Relaxed crystal structures

Co2V2O7 (P-1), relaxed in r2SCAN+U:
{"group": "P-1", "cell": {"a": 13.484, "b": 5.419, "c": 4.966, "alpha": 81.14, "beta": 106.34, "gamma": 130.15}, "sites": [["Co", "2i", 0.418, 0.6184, -0.0555], ["Co", "2i", 0.0864, 0.3787, 0.0135], ["V", "2i", 0.3575, 1.0528, 0.4591], ["V", "2i", 0.1354, 1.0603, 0.6391], ["O", "2i", 0.2881, 0.1886, 0.5911], ["O", "2i", 0.46, 0.0301, 0.7365], ["O", "2i", 0.0412, 0.0026, 0.291], ["O", "2i", 0.4361, 0.3092, 0.2046], ["O", "2i", 0.2316, 0.6891, 0.3208], ["O", "2i", 0.216, 0.387, 0.8651], ["O", "2i", 0.0664, 0.7063, 0.7999]]}
